Relaxed structures from a DFT study of atomic H adsorbed on Si-terminated tetragonal MoSi2(112) precovered with 9.7 H per nm²

They can include metastable forms and reference structures, such as a clean host or a free molecule. Learned potentials proposed many of the starting structures, and made any amorphous part.

A slab (H13Mo24Si60), relaxed in rev-vdW-DF2 with the first 48 atoms held:
97
Lattice="12.8556 0 0 -3.222 9.6417 0 0 0 22.5" pbc="T T F"
Si 3.178 3.18 6
Si 9.606 3.18 6
Si -0.039 6.394 6
Si 6.389 6.394 6
Si 3.172 9.608 6
Si 9.6 9.608 6
Si 5.609 2.397 6.673
Si 12.036 2.397 6.673
Si 2.392 5.611 6.673
Si 8.82 5.611 6.673
Si -0.825 8.825 6.673
Si 5.603 8.825 6.673
Mo 1.581 1.583 7.321
Mo 8.009 1.583 7.321
Mo 4.793 4.797 7.321
Mo 11.22 4.797 7.321
Mo 1.576 8.011 7.321
Mo 8.004 8.011 7.321
Si 3.982 0.769 7.968
Si 10.41 0.769 7.968
Si 0.765 3.983 7.968
Si 7.193 3.983 7.968
Si 3.977 7.197 7.968
Si 10.404 7.197 7.968
Si 3.196 3.199 8.641
Si 9.624 3.199 8.641
Si -0.02 6.413 8.641
Si 6.407 6.413 8.641
Si 3.191 9.627 8.641
Si 9.619 9.627 8.641
Mo 5.597 2.385 9.289
Mo 12.024 2.385 9.289
Mo 2.38 5.599 9.289
Mo 8.808 5.599 9.289
Mo -0.836 8.813 9.289
Mo 5.591 8.813 9.289
Si 1.57 1.571 9.937
Si 7.997 1.571 9.937
Si 4.781 4.785 9.937
Si 11.209 4.785 9.937
Si 1.564 7.999 9.937
Si 7.992 7.999 9.937
Si 4 0.787 10.609
Si 10.428 0.787 10.609
Si 0.784 4.001 10.609
Si 7.212 4.001 10.609
Si 3.995 7.215 10.609
Si 10.423 7.215 10.609
Mo 3.194 3.192 11.288
Mo 9.611 3.187 11.299
Mo -0.031 6.404 11.296
Mo 6.393 6.402 11.299
Mo 3.185 9.618 11.302
Mo 9.612 9.621 11.316
Si 5.601 2.404 11.869
Si 12.056 2.378 11.909
Si 2.382 5.618 11.879
Si 8.827 5.596 11.881
Si -0.844 8.84 11.911
Si 5.603 8.819 11.868
Si 1.613 1.609 12.652
Si 8.019 1.59 12.711
Si 4.801 4.798 12.715
Si 11.216 4.811 12.711
Si 1.588 8.003 12.708
Si 7.982 7.999 12.673
Mo 4.023 0.801 13.211
Mo 10.442 0.789 13.23
Mo 0.802 4.011 13.202
Mo 7.208 4.009 13.229
Mo 4 7.228 13.223
Mo 10.426 7.228 13.216
Si 3.21 3.137 13.838
Si 9.54 3.231 13.862
Si 0.007 6.332 13.858
Si 6.364 6.438 13.861
Si 9.524 9.53 13.879
Si 3.194 9.608 13.851
H 0.888 0.905 14.508
Si 5.797 2.3 14.509
Si 11.786 2.763 14.504
Si 2.688 5.4 14.511
Si 8.648 5.905 14.512
Si -0.479 8.566 14.51
Si 5.566 8.979 14.512
H 3.673 0.492 14.909
H 0.658 3.508 14.881
H 6.798 3.894 14.929
H 10.262 6.866 14.926
H 3.606 6.993 14.921
H 10.195 0.591 14.954
H 5.679 2.248 16.005
H 11.788 2.636 16.001
H 2.565 5.354 16.006
H 8.61 5.772 16.006
H -0.648 8.576 16.003
H 5.491 8.866 16.006

A slab (H13Mo24Si60), relaxed in rev-vdW-DF2 with the first 48 atoms held:
97
Lattice="12.8556 0 0 -3.222 9.6417 0 0 0 22.5" pbc="T T F"
Si 3.178 3.18 6
Si 9.606 3.18 6
Si -0.039 6.394 6
Si 6.389 6.394 6
Si 3.172 9.608 6
Si 9.6 9.608 6
Si 5.609 2.397 6.673
Si 12.036 2.397 6.673
Si 2.392 5.611 6.673
Si 8.82 5.611 6.673
Si -0.825 8.825 6.673
Si 5.603 8.825 6.673
Mo 1.581 1.583 7.321
Mo 8.009 1.583 7.321
Mo 4.793 4.797 7.321
Mo 11.22 4.797 7.321
Mo 1.576 8.011 7.321
Mo 8.004 8.011 7.321
Si 3.982 0.769 7.968
Si 10.41 0.769 7.968
Si 0.765 3.983 7.968
Si 7.193 3.983 7.968
Si 3.977 7.197 7.968
Si 10.404 7.197 7.968
Si 3.196 3.199 8.641
Si 9.624 3.199 8.641
Si -0.02 6.413 8.641
Si 6.407 6.413 8.641
Si 3.191 9.627 8.641
Si 9.619 9.627 8.641
Mo 5.597 2.385 9.289
Mo 12.024 2.385 9.289
Mo 2.38 5.599 9.289
Mo 8.808 5.599 9.289
Mo -0.836 8.813 9.289
Mo 5.591 8.813 9.289
Si 1.57 1.571 9.937
Si 7.997 1.571 9.937
Si 4.781 4.785 9.937
Si 11.209 4.785 9.937
Si 1.564 7.999 9.937
Si 7.992 7.999 9.937
Si 4 0.787 10.609
Si 10.428 0.787 10.609
Si 0.784 4.001 10.609
Si 7.212 4.001 10.609
Si 3.995 7.215 10.609
Si 10.423 7.215 10.609
Mo 3.193 3.192 11.287
Mo 9.612 3.187 11.299
Mo -0.031 6.404 11.295
Mo 6.393 6.402 11.3
Mo 3.185 9.618 11.302
Mo 9.612 9.62 11.317
Si 5.602 2.403 11.868
Si 12.055 2.377 11.907
Si 2.381 5.618 11.879
Si 8.828 5.596 11.881
Si -0.844 8.84 11.91
Si 5.602 8.819 11.868
Si 1.612 1.608 12.65
Si 8.02 1.59 12.711
Si 4.8 4.798 12.716
Si 11.215 4.81 12.711
Si 1.587 8.004 12.708
Si 7.982 7.998 12.673
Mo 4.023 0.802 13.21
Mo 10.442 0.788 13.23
Mo 0.802 4.01 13.201
Mo 7.208 4.009 13.228
Mo 3.998 7.228 13.223
Mo 10.428 7.228 13.216
Si 3.211 3.137 13.837
Si 9.54 3.23 13.861
Si 0.008 6.33 13.857
Si 6.363 6.438 13.862
Si 9.525 9.528 13.878
Si 3.194 9.609 13.851
H 0.888 0.902 14.507
Si 5.797 2.3 14.509
Si 11.788 2.761 14.503
Si 2.688 5.399 14.511
Si 8.648 5.905 14.51
Si -0.475 8.566 14.509
Si 5.566 8.977 14.511
H 3.667 0.497 14.908
H 0.657 3.505 14.879
H 6.809 3.884 14.93
H 10.269 6.856 14.925
H 3.6 6.995 14.92
H 10.198 0.592 14.954
H 5.68 2.248 16.004
H 11.79 2.634 16
H 2.565 5.352 16.006
H 8.61 5.769 16.004
H -0.643 8.575 16.003
H 5.493 8.863 16.005

A slab (H13Mo24Si60), relaxed in rev-vdW-DF2 with the first 48 atoms held:
97
Lattice="12.8556 0 0 -3.222 9.6417 0 0 0 22.5" pbc="T T F"
Si 3.178 3.18 6
Si 9.606 3.18 6
Si -0.039 6.394 6
Si 6.389 6.394 6
Si 3.172 9.608 6
Si 9.6 9.608 6
Si 5.609 2.397 6.673
Si 12.036 2.397 6.673
Si 2.392 5.611 6.673
Si 8.82 5.611 6.673
Si -0.825 8.825 6.673
Si 5.603 8.825 6.673
Mo 1.581 1.583 7.321
Mo 8.009 1.583 7.321
Mo 4.793 4.797 7.321
Mo 11.22 4.797 7.321
Mo 1.576 8.011 7.321
Mo 8.004 8.011 7.321
Si 3.982 0.769 7.968
Si 10.41 0.769 7.968
Si 0.765 3.983 7.968
Si 7.193 3.983 7.968
Si 3.977 7.197 7.968
Si 10.404 7.197 7.968
Si 3.196 3.199 8.641
Si 9.624 3.199 8.641
Si -0.02 6.413 8.641
Si 6.407 6.413 8.641
Si 3.191 9.627 8.641
Si 9.619 9.627 8.641
Mo 5.597 2.385 9.289
Mo 12.024 2.385 9.289
Mo 2.38 5.599 9.289
Mo 8.808 5.599 9.289
Mo -0.836 8.813 9.289
Mo 5.591 8.813 9.289
Si 1.57 1.571 9.937
Si 7.997 1.571 9.937
Si 4.781 4.785 9.937
Si 11.209 4.785 9.937
Si 1.564 7.999 9.937
Si 7.992 7.999 9.937
Si 4 0.787 10.609
Si 10.428 0.787 10.609
Si 0.784 4.001 10.609
Si 7.212 4.001 10.609
Si 3.995 7.215 10.609
Si 10.423 7.215 10.609
Mo 3.186 3.19 11.296
Mo 9.61 3.188 11.299
Mo -0.027 6.407 11.317
Mo 6.401 6.404 11.302
Mo 3.188 9.62 11.287
Mo 9.606 9.615 11.299
Si 5.598 2.404 11.88
Si 12.044 2.382 11.881
Si 2.372 5.626 11.911
Si 8.819 5.605 11.868
Si -0.805 8.806 11.909
Si 5.596 8.832 11.869
Si 1.577 1.597 12.711
Si 8.018 1.584 12.715
Si 4.804 4.789 12.708
Si 11.198 4.785 12.673
Si 1.608 8.037 12.652
Si 8.014 8.018 12.711
Mo 4.018 0.797 13.202
Mo 10.425 0.795 13.229
Mo 0.788 4.014 13.216
Mo 7.216 4.014 13.223
Mo 4.018 7.229 13.211
Mo 10.436 7.216 13.23
Si 3.205 9.564 13.838
Si 12.756 0.017 13.862
Si 3.224 3.117 13.858
Si 9.581 3.224 13.861
Si -0.114 6.316 13.879
Si 6.411 6.393 13.851
Si 5.905 2.185 14.511
Si 11.866 2.69 14.512
Si 2.738 5.353 14.51
Si 8.786 5.761 14.511
H 0.882 7.332 14.508
Si 5.794 8.725 14.509
Si -1.074 9.19 14.504
H 3.875 0.292 14.881
H 10.016 0.679 14.929
H 0.623 3.651 14.926
H 6.823 3.778 14.921
H 3.669 6.919 14.91
H 10.19 7.018 14.954
H 5.782 2.139 16.006
H 11.827 2.556 16.006
H 2.569 5.362 16.003
H 8.71 5.649 16.006
H 5.677 8.674 16.005
H -1.073 9.064 16.001

A slab (H13Mo24Si60), relaxed in rev-vdW-DF2 with the first 48 atoms held:
97
Lattice="12.8556 0 0 -3.222 9.6417 0 0 0 22.5" pbc="T T F"
Si 3.178 3.18 6
Si 9.606 3.18 6
Si -0.039 6.394 6
Si 6.389 6.394 6
Si 3.172 9.608 6
Si 9.6 9.608 6
Si 5.609 2.397 6.673
Si 12.036 2.397 6.673
Si 2.392 5.611 6.673
Si 8.82 5.611 6.673
Si -0.825 8.825 6.673
Si 5.603 8.825 6.673
Mo 1.581 1.583 7.321
Mo 8.009 1.583 7.321
Mo 4.793 4.797 7.321
Mo 11.22 4.797 7.321
Mo 1.576 8.011 7.321
Mo 8.004 8.011 7.321
Si 3.982 0.769 7.968
Si 10.41 0.769 7.968
Si 0.765 3.983 7.968
Si 7.193 3.983 7.968
Si 3.977 7.197 7.968
Si 10.404 7.197 7.968
Si 3.196 3.199 8.641
Si 9.624 3.199 8.641
Si -0.02 6.413 8.641
Si 6.407 6.413 8.641
Si 3.191 9.627 8.641
Si 9.619 9.627 8.641
Mo 5.597 2.385 9.289
Mo 12.024 2.385 9.289
Mo 2.38 5.599 9.289
Mo 8.808 5.599 9.289
Mo -0.836 8.813 9.289
Mo 5.591 8.813 9.289
Si 1.57 1.571 9.937
Si 7.997 1.571 9.937
Si 4.781 4.785 9.937
Si 11.209 4.785 9.937
Si 1.564 7.999 9.937
Si 7.992 7.999 9.937
Si 4 0.787 10.609
Si 10.428 0.787 10.609
Si 0.784 4.001 10.609
Si 7.212 4.001 10.609
Si 3.995 7.215 10.609
Si 10.423 7.215 10.609
Mo 6.392 6.393 11.245
Mo 3.193 3.193 11.278
Mo 9.623 3.188 11.271
Mo -0.024 6.406 11.278
Mo 3.184 9.619 11.275
Mo 9.624 9.628 11.266
Si 5.61 2.406 11.88
Si 12.041 2.401 11.88
Si 2.397 5.616 11.887
Si 8.801 5.631 11.877
Si -0.827 8.829 11.884
Si 5.628 8.801 11.87
Si 1.603 1.578 12.739
Si 8.033 1.58 12.728
Si 4.844 4.816 12.731
Si 11.236 4.789 12.744
Si 1.597 8.005 12.737
Si 7.927 7.899 12.953
Mo 4.02 0.801 13.206
Mo 10.441 0.801 13.199
Mo 0.804 4.019 13.206
Mo 7.245 4.008 13.186
Mo 4.015 7.244 13.204
Mo 10.433 7.228 13.204
Si 3.248 3.15 13.839
Si 9.669 3.157 13.843
Si 0.012 6.363 13.847
Si 3.226 9.591 13.835
Si 9.641 9.569 13.819
Si 6.351 6.27 14.201
Si -0.531 2.209 14.493
Si 5.905 2.233 14.493
Si 2.699 5.414 14.502
Si 9.062 5.448 14.479
Si -0.541 8.64 14.497
Si 5.809 8.73 14.46
H 3.821 0.446 14.916
H 10.232 0.517 14.913
H 0.616 3.659 14.916
H 6.999 3.707 14.898
H 3.73 6.912 14.906
H 10.28 6.856 14.912
H 6.177 6.122 15.7
H -0.687 2.198 15.985
H 5.753 2.215 15.986
H 2.562 5.389 15.996
H 8.907 5.453 15.973
H -0.695 8.627 15.989
H 5.719 8.685 15.96

A slab (H13Mo24Si60), relaxed in rev-vdW-DF2 with the first 48 atoms held:
97
Lattice="12.8556 0 0 -3.222 9.6417 0 0 0 22.5" pbc="T T F"
Si 3.178 3.18 6
Si 9.606 3.18 6
Si -0.039 6.394 6
Si 6.389 6.394 6
Si 3.172 9.608 6
Si 9.6 9.608 6
Si 5.609 2.397 6.673
Si 12.036 2.397 6.673
Si 2.392 5.611 6.673
Si 8.82 5.611 6.673
Si -0.825 8.825 6.673
Si 5.603 8.825 6.673
Mo 1.581 1.583 7.321
Mo 8.009 1.583 7.321
Mo 4.793 4.797 7.321
Mo 11.22 4.797 7.321
Mo 1.576 8.011 7.321
Mo 8.004 8.011 7.321
Si 3.982 0.769 7.968
Si 10.41 0.769 7.968
Si 0.765 3.983 7.968
Si 7.193 3.983 7.968
Si 3.977 7.197 7.968
Si 10.404 7.197 7.968
Si 3.196 3.199 8.641
Si 9.624 3.199 8.641
Si -0.02 6.413 8.641
Si 6.407 6.413 8.641
Si 3.191 9.627 8.641
Si 9.619 9.627 8.641
Mo 5.597 2.385 9.289
Mo 12.024 2.385 9.289
Mo 2.38 5.599 9.289
Mo 8.808 5.599 9.289
Mo -0.836 8.813 9.289
Mo 5.591 8.813 9.289
Si 1.57 1.571 9.937
Si 7.997 1.571 9.937
Si 4.781 4.785 9.937
Si 11.209 4.785 9.937
Si 1.564 7.999 9.937
Si 7.992 7.999 9.937
Si 4 0.787 10.609
Si 10.428 0.787 10.609
Si 0.784 4.001 10.609
Si 7.212 4.001 10.609
Si 3.995 7.215 10.609
Si 10.423 7.215 10.609
Mo -0.036 6.393 11.246
Mo 3.195 3.188 11.271
Mo 9.621 3.193 11.279
Mo 6.404 6.405 11.278
Mo 3.196 9.628 11.266
Mo 9.612 9.619 11.275
Si 5.614 2.401 11.88
Si 12.037 2.406 11.879
Si 2.373 5.631 11.877
Si 8.825 5.616 11.886
Si -0.799 8.8 11.869
Si 5.601 8.829 11.883
Si 1.606 1.581 12.728
Si 8.031 1.578 12.739
Si -1.584 4.817 12.732
Si 4.809 4.789 12.744
Si 8.025 8.005 12.736
Si 1.497 7.899 12.956
Mo 4.013 0.801 13.2
Mo 10.449 0.801 13.206
Mo 0.817 4.008 13.187
Mo 7.232 4.019 13.206
Mo -2.413 7.245 13.204
Mo 4.006 7.228 13.204
Si 3.242 3.158 13.844
Si 9.676 3.151 13.839
Si 6.441 6.363 13.847
Si -3.201 9.594 13.835
Si 3.212 9.569 13.818
Si -0.075 6.274 14.201
Si -0.526 2.238 14.493
Si 5.898 2.209 14.492
Si 2.634 5.449 14.479
Si 9.127 5.415 14.502
Si 5.887 8.64 14.497
Si -0.629 8.738 14.46
H 10.248 0.447 14.916
H 3.812 0.517 14.915
H 0.571 3.713 14.899
H 7.044 3.662 14.915
H 3.851 6.859 14.912
H 10.149 6.919 14.906
H -0.247 6.126 15.7
H -0.676 2.219 15.986
H 5.743 2.198 15.985
H 8.989 5.388 15.996
H 2.48 5.454 15.973
H 5.733 8.629 15.989
H -0.716 8.691 15.96

A slab (H12Mo24Si60), relaxed in rev-vdW-DF2 with the first 48 atoms held:
96
Lattice="12.8556 0 0 -3.222 9.6417 0 0 0 22.5" pbc="T T F"
Si 3.178 3.18 6
Si 9.606 3.18 6
Si -0.039 6.394 6
Si 6.389 6.394 6
Si 3.172 9.608 6
Si 9.6 9.608 6
Si 5.609 2.397 6.673
Si 12.036 2.397 6.673
Si 2.392 5.611 6.673
Si 8.82 5.611 6.673
Si -0.825 8.825 6.673
Si 5.603 8.825 6.673
Mo 1.581 1.583 7.321
Mo 8.009 1.583 7.321
Mo 4.793 4.797 7.321
Mo 11.22 4.797 7.321
Mo 1.576 8.011 7.321
Mo 8.004 8.011 7.321
Si 3.982 0.769 7.968
Si 10.41 0.769 7.968
Si 0.765 3.983 7.968
Si 7.193 3.983 7.968
Si 3.977 7.197 7.968
Si 10.404 7.197 7.968
Si 3.196 3.199 8.641
Si 9.624 3.199 8.641
Si -0.02 6.413 8.641
Si 6.407 6.413 8.641
Si 3.191 9.627 8.641
Si 9.619 9.627 8.641
Mo 5.597 2.385 9.289
Mo 12.024 2.385 9.289
Mo 2.38 5.599 9.289
Mo 8.808 5.599 9.289
Mo -0.836 8.813 9.289
Mo 5.591 8.813 9.289
Si 1.57 1.571 9.937
Si 7.997 1.571 9.937
Si 4.781 4.785 9.937
Si 11.209 4.785 9.937
Si 1.564 7.999 9.937
Si 7.992 7.999 9.937
Si 4 0.787 10.609
Si 10.428 0.787 10.609
Si 0.784 4.001 10.609
Si 7.212 4.001 10.609
Si 3.995 7.215 10.609
Si 10.423 7.215 10.609
Mo 3.19 3.189 11.284
Mo 9.618 3.189 11.284
Mo -0.026 6.403 11.284
Mo 6.401 6.403 11.284
Mo 3.185 9.616 11.284
Mo 9.612 9.617 11.284
Si 5.61 2.399 11.882
Si 12.036 2.399 11.883
Si 2.392 5.614 11.883
Si 8.819 5.613 11.883
Si -0.824 8.828 11.883
Si 5.603 8.828 11.882
Si 1.602 1.577 12.741
Si 8.028 1.577 12.741
Si 4.813 4.791 12.738
Si 11.241 4.792 12.739
Si 1.596 8.005 12.739
Si 8.023 8.005 12.739
Mo 4.013 0.8 13.208
Mo 10.44 0.799 13.208
Mo 0.795 4.014 13.208
Mo 7.225 4.013 13.208
Mo 4.008 7.226 13.208
Mo 10.434 7.229 13.208
Si 9.661 3.149 13.851
Si 3.233 3.151 13.852
Si 0.016 6.364 13.851
Si 6.442 6.361 13.852
Si -3.201 9.578 13.851
Si 3.227 9.575 13.853
Si -0.538 2.216 14.501
Si 5.89 2.217 14.501
Si 2.671 5.432 14.501
Si 9.102 5.431 14.501
Si -0.543 8.644 14.501
Si 5.886 8.643 14.5
H 3.831 0.448 14.92
H 10.262 0.447 14.919
H 0.614 3.666 14.921
H 7.05 3.656 14.92
H 3.833 6.868 14.92
H 10.255 6.877 14.92
H -0.689 2.201 15.995
H 5.733 2.205 15.994
H 2.51 5.422 15.994
H 8.948 5.418 15.994
H -0.7 8.632 15.994
H 5.732 8.629 15.993
